Relaxed structures: P4/mmm TiAl(101) on P21/m PbTi3O7(001)

7 cells of TiAl(101) on 4 of PbTi3O7(001), with [1-2-1] along [1-10]; the film is strained by +2.4% and +1.0% in the plane and −0.6% along its normal. The learned potential PET-MAD placed the film on the substrate, for up to three pairs of terminations. DFT then relaxed up to 6 Å on each side of the interface, with the rest of the substrate held and the rest of the film rigid, and the same atoms of each slab alone.

The interface (35 Al, 112 O, 16 Pb and 83 Ti atoms), relaxed in r2SCAN+rVV10:
246
Lattice="3.8079 6.5848 0 -11.4238 6.5848 0 0 0 44.8" pbc="T T F"
O -0.954 1.172 6.849
O -8.57 7.757 6.849
O -4.762 7.757 6.849
O -0.954 7.757 6.849
Pb -2.861 2.668 7.102
Pb 0.947 2.668 7.102
Pb -6.668 9.253 7.102
Pb -2.86 9.253 7.102
O -4.762 4.562 8.008
O -0.954 4.562 8.008
O -8.57 11.147 8.008
O -4.762 11.147 8.008
Ti -8.573 6.394 8.055
Ti -4.765 6.394 8.055
Ti -0.957 6.394 8.055
Ti 2.851 6.394 8.055
O -10.476 6.572 8.346
O -6.668 6.572 8.346
O -2.86 6.572 8.346
O 0.948 6.572 8.346
O -2.86 2.515 9.413
O 0.948 2.515 9.413
O -6.667 9.1 9.413
O -2.859 9.1 9.413
O -0.955 0.556 9.872
O -8.571 7.141 9.872
O -4.763 7.141 9.872
O -0.955 7.141 9.872
Ti -10.475 7.363 10.138
Ti -6.667 7.363 10.138
Ti -2.859 7.363 10.138
Ti 0.949 7.363 10.138
Pb -4.762 3.824 10.259
Pb -0.954 3.824 10.259
Pb -8.57 10.409 10.259
Pb -4.762 10.409 10.259
O -6.667 5.472 10.861
O -2.86 5.472 10.861
O 0.948 5.472 10.861
O -6.667 12.057 10.861
O -10.475 7.718 12.033
O -6.667 7.718 12.033
O -2.859 7.718 12.033
O 0.949 7.718 12.033
Ti -6.664 5.727 12.654
Ti -2.856 5.727 12.654
Ti 0.952 5.727 12.654
Ti -6.664 12.312 12.654
O -2.856 3.81 12.942
O 0.952 3.81 12.942
O -6.664 10.395 12.942
O -2.856 10.395 12.942
O -8.568 5.806 13.058
O -4.76 5.806 13.058
O -0.952 5.806 13.058
O 2.856 5.806 13.058
Ti -2.856 2.176 13.622
Ti 0.952 2.176 13.622
Ti -6.664 8.76 13.622
Ti -2.856 8.76 13.622
O -0.952 1.917 14.084
O -8.568 8.502 14.084
O -4.76 8.502 14.084
O -0.952 8.502 14.084
O -10.472 6.678 14.532
O -6.664 6.678 14.532
O -2.856 6.678 14.532
O 0.952 6.678 14.532
Ti -8.568 6.419 14.994
Ti -4.76 6.419 14.994
Ti -0.952 6.419 14.994
Ti 2.856 6.419 14.994
O -2.856 2.789 15.558
O 0.952 2.789 15.558
O -6.664 9.374 15.558
O -2.856 9.374 15.558
O -4.76 4.785 15.674
O -0.952 4.785 15.674
O -8.568 11.37 15.674
O -4.76 11.37 15.674
Ti -4.76 2.868 15.962
Ti -0.952 2.868 15.962
Ti -8.568 9.453 15.962
Ti -4.76 9.453 15.962
O -0.952 0.895 16.586
O -8.568 7.479 16.586
O -4.76 7.479 16.586
O -0.952 7.479 16.586
O -4.76 3.151 17.76
O -0.952 3.151 17.76
O -8.568 9.736 17.76
O -4.76 9.736 17.76
Pb -6.664 4.875 18.011
Pb -2.856 4.875 18.011
Pb 0.952 4.875 18.011
Pb -6.664 11.46 18.011
Ti -0.952 1.275 18.542
Ti -8.568 7.86 18.542
Ti -4.76 7.86 18.542
Ti -0.952 7.86 18.542
O -10.472 8.067 18.829
O -6.664 8.067 18.829
O -2.856 8.067 18.829
O 0.952 8.067 18.829
O -8.568 6.071 19.03
O -4.76 6.071 19.03
O -0.952 6.071 19.03
O 2.856 6.071 19.03
O -6.664 4.048 20.199
O -2.856 4.048 20.199
O 0.952 4.048 20.199
O -6.664 10.633 20.199
O -0.952 2.053 20.4
O -8.568 8.638 20.4
O -4.76 8.638 20.4
O -0.952 8.638 20.4
Ti -2.856 2.26 20.687
Ti 0.952 2.26 20.687
Ti -6.664 8.844 20.687
Ti -2.856 8.844 20.687
Pb -8.568 5.244 21.218
Pb -4.76 5.244 21.218
Pb -0.952 5.244 21.218
Pb 2.856 5.244 21.218
O -10.472 6.968 21.469
O -6.664 6.968 21.469
O -2.856 6.969 21.469
O 0.952 6.969 21.469
O -2.879 2.588 22.624
O 0.937 2.622 22.592
O -6.562 9.233 22.668
O -2.904 9.219 22.689
Ti -10.436 7.232 23.257
Ti -6.669 7.249 23.273
Ti -2.884 7.237 23.281
Ti 0.957 7.226 23.26
O -2.876 5.309 23.379
O 0.961 5.317 23.387
O -6.747 5.336 23.632
O -8.538 7.412 23.625
O -6.579 11.933 23.638
O -0.947 0.659 23.733
O -0.985 7.226 23.779
O -4.749 7.219 23.879
Ti -2.916 3.73 24.142
Ti 0.988 3.711 24.134
Ti -6.61 10.265 24.277
Ti -2.853 10.271 24.254
O -0.958 3.437 24.576
O -4.791 3.54 24.619
O -8.546 10.094 24.667
O -4.715 9.996 24.88
O 0.987 1.756 25.099
O -6.649 8.213 25.143
O -2.865 8.195 25.244
O 0.931 8.185 25.158
Ti -0.942 1.616 25.483
Ti -0.961 7.859 25.645
Ti -8.56 8.066 25.567
Ti -4.783 8.034 25.704
O -2.803 4.513 25.929
O 0.942 4.582 25.924
O -8.716 6.381 26.101
Ti 2.816 4.914 26.201
O -6.765 10.91 26.26
Ti -0.924 4.497 26.425
O -6.594 4.541 26.503
Ti -4.647 4.524 26.485
Ti -4.743 11.215 26.547
O 3.118 6.693 26.646
O -0.989 6.375 26.748
O -0.984 9.189 26.949
O -4.723 6.568 27.012
O -0.91 2.659 27.067
O -8.089 8.715 27.39
O -5.259 9.156 27.394
Ti -7.079 10.486 28.228
Ti -0.108 0.123 28.564
Ti -6.238 5.008 28.595
Ti -6.613 7.832 28.626
Al -3.793 6.801 28.697
Ti -1.513 8.893 28.722
Al 1.563 4.871 28.821
Ti -1.066 6.063 28.789
Al -9.354 8.616 28.776
Ti -0.564 3.102 28.894
Al -3.205 4.171 28.934
Al -8.841 5.845 28.919
Al -4.338 9.635 28.898
Al 1.037 7.824 29.001
Al -5.46 6.547 30.946
Al -4.907 3.788 31.047
Ti 2.122 6.53 31.049
Ti -8.162 7.429 31.037
Ti -3.296 8.398 31
Al -6.029 9.354 30.98
Ti -8.753 10.242 30.991
Al -6.591 12.126 31.008
Al 0.517 1.767 31.069
Ti -2.253 2.811 31.106
Ti -7.611 4.623 31.116
Al -0.006 4.685 31.087
Ti -2.706 5.653 31.133
Al -0.556 7.518 31.103
Al -1.056 1.532 33.347
Ti -3.777 2.475 33.345
Ti 1.119 3.416 33.345
Al -1.6 4.354 33.347
Ti -4.321 5.297 33.345
Al -7.04 6.236 33.347
Ti 0.575 6.238 33.345
Ti -9.761 7.179 33.345
Al -2.144 7.177 33.347
Ti -4.865 8.119 33.345
Al -7.584 9.058 33.347
Al -2.688 9.999 33.347
Ti -5.409 10.941 33.345
Al -8.128 11.88 33.347
Ti 0.076 0.289 35.617
Ti -0.468 3.111 35.617
Al -3.186 4.051 35.638
Ti -5.908 4.992 35.617
Al 1.71 4.992 35.638
Al -8.626 5.932 35.638
Ti -1.012 5.933 35.617
Al -3.73 6.873 35.638
Ti -6.452 7.815 35.617
Al 1.166 7.814 35.638
Al -9.17 8.754 35.638
Ti -1.556 8.755 35.617
Al -4.274 9.695 35.638
Ti -6.996 10.637 35.617
Ti -2.046 2.811 37.866
Ti -7.486 4.692 37.866
Ti -2.59 5.633 37.866
Ti 2.306 6.573 37.866
Ti -8.03 7.514 37.866
Ti -3.134 8.455 37.866
Ti -8.574 10.336 37.866
Al 0.691 1.874 37.987
Al -4.749 3.755 37.987
Al 0.147 4.696 37.987
Al -5.293 6.577 37.987
Al -0.397 7.518 37.987
Al -5.837 9.399 37.987
Al -6.381 12.222 37.987

The strained slab of P4/mmm TiAl(101) alone (35 Al and 35 Ti atoms), relaxed in r2SCAN+rVV10:
70
Lattice="3.8079 6.5848 0 -11.4238 6.5848 0 0 0 22.4" pbc="T T F"
Al -3.37 4.007 6.564
Al 1.526 4.948 6.564
Al -8.81 5.889 6.564
Al -3.914 6.829 6.564
Al 0.982 7.77 6.564
Al -9.354 8.711 6.564
Al -4.458 9.651 6.564
Ti -0.085 0.249 6.698
Ti -0.629 3.071 6.698
Ti -6.069 4.953 6.698
Ti -1.174 5.894 6.698
Ti -6.613 7.775 6.699
Ti -1.717 8.715 6.698
Ti -7.157 10.597 6.698
Al 0.536 1.833 8.902
Ti -2.19 2.772 8.916
Al -4.904 3.714 8.902
Ti -7.629 4.653 8.916
Al -0.008 4.655 8.902
Ti -2.733 5.594 8.916
Al -5.448 6.536 8.902
Ti 2.162 6.535 8.916
Ti -8.173 7.475 8.916
Al -0.552 7.477 8.902
Ti -3.277 8.416 8.916
Al -5.992 9.358 8.902
Ti -8.717 10.297 8.916
Al -6.536 12.18 8.902
Al -1.036 1.533 11.198
Ti -3.757 2.476 11.196
Ti 1.139 3.417 11.196
Al -1.58 4.355 11.198
Ti -4.301 5.298 11.196
Al -7.02 6.237 11.198
Ti 0.595 6.239 11.196
Ti -9.741 7.179 11.196
Al -2.124 7.177 11.198
Ti -4.845 8.12 11.196
Al -7.564 9.059 11.198
Al -2.668 9.999 11.198
Ti -5.389 10.942 11.196
Al -8.108 11.881 11.198
Ti 0.096 0.29 13.469
Ti -0.448 3.112 13.469
Al -3.166 4.051 13.49
Ti -5.888 4.993 13.469
Al 1.73 4.992 13.49
Al -8.606 5.933 13.49
Ti -0.992 5.934 13.469
Al -3.71 6.874 13.49
Ti -6.432 7.815 13.469
Al 1.186 7.814 13.49
Al -9.15 8.755 13.49
Ti -1.536 8.756 13.469
Al -4.254 9.696 13.49
Ti -6.976 10.637 13.469
Ti -2.026 2.811 15.718
Ti -7.466 4.693 15.718
Ti -2.57 5.633 15.718
Ti 2.326 6.574 15.718
Ti -8.01 7.515 15.718
Ti -3.114 8.456 15.718
Ti -8.554 10.337 15.718
Al 0.711 1.875 15.839
Al -4.729 3.756 15.839
Al 0.167 4.697 15.839
Al -5.273 6.578 15.839
Al -0.377 7.519 15.839
Al -5.817 9.4 15.839
Al -6.361 12.222 15.839

The interface (35 Al, 112 O, 16 Pb and 83 Ti atoms), relaxed in r2SCAN+rVV10:
246
Lattice="3.8079 6.5848 0 -11.4238 6.5848 0 0 0 44.8" pbc="T T F"
O -10.469 7.474 6.669
O -6.661 7.474 6.669
O -2.853 7.474 6.669
O 0.955 7.474 6.669
O -6.661 3.872 7.148
O -2.853 3.872 7.148
O 0.955 3.872 7.148
O -6.661 10.457 7.148
Ti -6.66 5.826 7.396
Ti -2.852 5.826 7.396
Ti 0.956 5.826 7.396
Ti -6.66 12.411 7.396
O -8.566 5.766 7.689
O -4.758 5.766 7.689
O -0.95 5.766 7.689
O 2.858 5.766 7.689
Ti -2.852 2.302 7.946
Ti 0.956 2.302 7.946
Ti -6.66 8.887 7.946
Ti -2.852 8.887 7.946
O -0.95 1.983 8.528
O -8.566 8.568 8.528
O -4.758 8.568 8.528
O -0.95 8.568 8.528
O -10.469 6.561 9.155
O -6.661 6.561 9.155
O -2.853 6.561 9.155
O 0.955 6.561 9.155
Ti -8.565 6.417 9.565
Ti -4.757 6.417 9.565
Ti -0.949 6.417 9.565
Ti 2.859 6.417 9.565
O -2.854 2.863 9.945
O 0.954 2.863 9.945
O -6.662 9.448 9.945
O -2.854 9.448 9.945
O -4.756 4.82 10.277
O -0.948 4.82 10.277
O -8.564 11.405 10.277
O -4.756 11.405 10.277
Ti -4.762 2.895 10.411
Ti -0.954 2.895 10.411
Ti -8.57 9.48 10.411
Ti -4.762 9.48 10.411
O -0.953 0.94 11.075
O -8.569 7.525 11.075
O -4.761 7.525 11.075
O -0.953 7.525 11.075
O -4.76 3.151 12.235
O -0.952 3.151 12.235
O -8.568 9.736 12.235
O -4.76 9.736 12.235
Pb -6.664 4.875 12.485
Pb -2.856 4.875 12.485
Pb 0.952 4.875 12.485
Pb -6.664 11.46 12.485
Ti -0.952 1.275 13.016
Ti -8.568 7.86 13.016
Ti -4.76 7.86 13.016
Ti -0.952 7.86 13.016
O -10.472 8.067 13.303
O -6.664 8.067 13.303
O -2.856 8.067 13.303
O 0.952 8.067 13.303
O -8.568 6.071 13.505
O -4.76 6.071 13.505
O -0.952 6.071 13.505
O 2.856 6.071 13.505
O -6.664 4.048 14.673
O -2.856 4.048 14.673
O 0.952 4.048 14.673
O -6.664 10.633 14.673
O -0.952 2.053 14.875
O -8.568 8.638 14.875
O -4.76 8.638 14.875
O -0.952 8.638 14.875
Ti -2.856 2.26 15.162
Ti 0.952 2.26 15.162
Ti -6.664 8.844 15.162
Ti -2.856 8.844 15.162
Pb -8.568 5.244 15.693
Pb -4.76 5.244 15.693
Pb -0.952 5.244 15.693
Pb 2.856 5.244 15.693
O -10.472 6.968 15.943
O -6.664 6.968 15.943
O -2.856 6.969 15.943
O 0.952 6.969 15.943
O -2.856 2.64 17.117
O 0.952 2.64 17.117
O -6.664 9.225 17.117
O -2.856 9.225 17.117
Ti -10.472 7.252 17.741
Ti -6.664 7.252 17.741
Ti -2.856 7.252 17.741
Ti 0.952 7.252 17.741
O -6.664 5.335 18.03
O -2.856 5.335 18.03
O 0.952 5.335 18.03
O -6.664 11.92 18.03
O -0.952 0.746 18.145
O -8.568 7.33 18.145
O -4.76 7.33 18.145
O -0.952 7.33 18.145
Ti -2.856 3.701 18.71
Ti 0.952 3.701 18.71
Ti -6.664 10.285 18.71
Ti -2.856 10.285 18.71
O -4.76 3.442 19.171
O -0.952 3.442 19.171
O -8.568 10.027 19.171
O -4.76 10.027 19.171
O -10.472 8.203 19.62
O -6.664 8.203 19.62
O -2.856 8.203 19.62
O 0.952 8.203 19.62
Ti -0.952 1.359 20.081
Ti -8.568 7.944 20.081
Ti -4.76 7.944 20.081
Ti -0.952 7.944 20.081
O -6.664 4.314 20.646
O -2.856 4.314 20.646
O 0.952 4.314 20.646
O -6.664 10.899 20.646
O -8.568 6.31 20.761
O -4.76 6.31 20.761
O -0.952 6.31 20.761
O 2.856 6.31 20.761
Ti -4.76 4.393 21.05
Ti -0.952 4.393 21.05
Ti -8.568 10.977 21.05
Ti -4.76 10.977 21.05
O -8.589 9.011 21.649
O -4.734 9.032 21.645
O -0.949 9.023 21.65
O -0.977 2.384 21.702
O -4.703 4.665 22.843
O -0.899 4.628 22.855
O -8.617 11.202 22.851
O -4.818 11.24 22.855
Pb -2.842 6.453 23.032
Pb -10.449 6.304 23.135
Pb 0.939 6.376 23.11
Pb -6.624 6.329 23.239
Ti -0.975 2.719 23.544
Ti -4.759 2.803 23.636
Ti -8.595 9.305 23.611
Ti -4.742 9.366 23.617
O -8.618 7.555 23.945
O -4.72 7.61 23.924
O -2.776 3.046 24.037
O 0.868 2.954 24.046
O -0.923 7.636 23.952
O -6.694 9.514 23.974
O -2.837 9.643 24.019
O -0.967 0.994 24.182
O -2.776 5.647 25.204
O 1.103 5.515 25.294
O -6.771 5.553 25.446
O -6.774 12.042 25.369
O -4.719 3.498 25.538
O -8.594 9.895 25.589
O -4.797 9.984 25.571
Ti 1.003 3.848 25.745
Ti -2.894 4.024 25.73
Ti -6.676 10.323 25.737
Ti -6.62 3.868 25.857
O -0.986 3.473 26.024
Pb 2.979 6.943 26.423
Pb -4.022 7.566 26.549
Pb -8.471 7.022 26.608
Pb -0.59 7.276 26.625
O 1.012 3.82 27.736
O -6.77 9.905 27.723
O -5.846 4.118 27.794
O -2.848 4.473 27.782
Ti -1.082 3.48 28.037
Al -4.313 4.336 28.885
Ti -6.946 5.353 28.906
Al 0.729 5.427 28.89
Ti -2.554 9.057 28.891
Al -5.241 10.085 28.899
Al 1.345 2.401 28.954
Ti -1.983 6.08 28.99
Ti -7.339 8.274 28.96
Ti -7.976 11.012 28.955
Ti -0.897 0.703 29.087
Al -9.654 6.297 29.088
Al -4.728 7.205 29.138
Al 0.213 8.204 29.128
Ti 0.075 3.78 31.161
Ti -5.302 5.625 31.195
Al 2.266 5.626 31.231
Al -8.049 6.603 31.236
Al -3.139 7.514 31.247
Ti -5.88 8.48 31.246
Al -8.62 9.442 31.213
Al -3.698 10.36 31.194
Ti -6.434 11.293 31.227
Al -2.073 1.925 31.259
Ti -4.82 2.828 31.251
Al -2.619 4.697 31.276
Ti -0.416 6.601 31.281
Ti -10.81 7.544 31.329
Al -0.513 2.193 33.536
Ti -3.232 3.132 33.534
Al -5.953 4.075 33.536
Ti 1.664 4.072 33.534
Ti -8.672 5.013 33.534
Al -1.057 5.015 33.536
Ti -3.776 5.954 33.534
Al -6.497 6.897 33.536
Ti 1.12 6.895 33.534
Ti -9.216 7.835 33.534
Al -1.601 7.837 33.536
Ti -4.32 8.776 33.534
Al -7.041 9.719 33.536
Al -7.585 12.541 33.536
Al 1.073 2.497 35.828
Ti -1.645 3.437 35.807
Al -4.367 4.378 35.828
Ti -7.085 5.318 35.807
Al 0.529 5.319 35.828
Al -9.807 6.26 35.828
Ti -2.189 6.259 35.807
Al -4.911 7.2 35.828
Ti 2.707 7.199 35.807
Ti -7.628 8.14 35.807
Al -0.015 8.141 35.828
Ti -2.733 9.081 35.807
Al -5.455 10.022 35.828
Ti -8.172 10.962 35.807
Ti 0.477 0.915 38.056
Ti -0.067 3.737 38.056
Ti -5.507 5.619 38.056
Ti -0.611 6.559 38.056
Ti -6.051 8.441 38.056
Ti -1.155 9.381 38.056
Ti -6.595 11.262 38.056
Al -2.26 1.852 38.177
Al -2.804 4.674 38.177
Al 2.092 5.614 38.177
Al -8.244 6.555 38.177
Al -3.348 7.496 38.177
Al -8.788 9.377 38.177
Al -3.892 10.318 38.177
